Relaxed structures from a DFT study of gaseous AlMe2Ph; name: dimethyl(phenyl)aluminium

They can include metastable forms and fragments. An ion may have rearranged or come apart. Learned potentials proposed many of the starting structures.

The neutral form of AlMe2Ph (1 Al, 8 C and 11 H atoms, singlet), relaxed in ωB97X-D3(BJ):
20
pbc="F F F"
Al 1.386 0.578 0.436
C 2.677 1.022 -0.962
H 2.91 0.139 -1.582
H 3.628 1.413 -0.568
H 2.266 1.781 -1.651
C 1.72 0.824 2.345
H 0.99 1.525 2.786
H 1.603 -0.127 2.895
H 2.727 1.213 2.565
C -0.658 -0.344 -1.465
C -1.894 -0.861 -1.861
C -2.848 -1.194 -0.896
C -2.562 -1.011 0.459
C -1.322 -0.493 0.842
C -0.341 -0.147 -0.107
H 0.077 -0.088 -2.237
H -2.117 -1.005 -2.923
H -3.818 -1.599 -1.201
H -3.307 -1.272 1.216
H -1.116 -0.356 1.91

The cation of AlMe2Ph (1 Al, 8 C and 11 H atoms, charge +1, doublet), relaxed in ωB97X-D3(BJ):
20
pbc="F F F"
Al 1.463 0.615 0.394
C 1.452 1.301 2.193
H 0.872 2.236 2.271
H 2.473 1.513 2.547
H 0.998 0.577 2.892
C 2.763 0.136 -0.941
H 2.685 -0.932 -1.208
H 2.625 0.715 -1.87
H 3.79 0.319 -0.586
C -0.615 -0.331 -1.546
C -1.629 -1.277 -1.633
C -2.578 -1.373 -0.598
C -2.522 -0.545 0.538
C -1.516 0.407 0.641
C -0.487 0.36 -0.323
H 0.106 -0.202 -2.358
H -1.706 -1.918 -2.516
H -3.412 -2.074 -0.705
H -3.284 -0.624 1.318
H -1.478 1.097 1.489

The anion of AlMe2Ph (1 Al, 8 C and 11 H atoms, charge -1, doublet), relaxed in ωB97X-D3(BJ):
20
pbc="F F F"
Al 1.707 -0.068 0.495
C 2.606 1.045 -0.918
H 2.656 0.54 -1.9
H 3.641 1.309 -0.636
H 2.05 1.993 -1.064
C 1.671 0.856 2.28
H 1.096 1.801 2.205
H 1.2 0.248 3.073
H 2.687 1.115 2.63
C -0.555 -0.549 -1.44
C -1.863 -0.827 -1.85
C -2.866 -1.041 -0.899
C -2.536 -0.97 0.459
C -1.221 -0.691 0.848
C -0.182 -0.474 -0.081
H 0.209 -0.382 -2.21
H -2.105 -0.876 -2.919
H -3.893 -1.259 -1.211
H -3.31 -1.133 1.218
H -0.994 -0.639 1.92
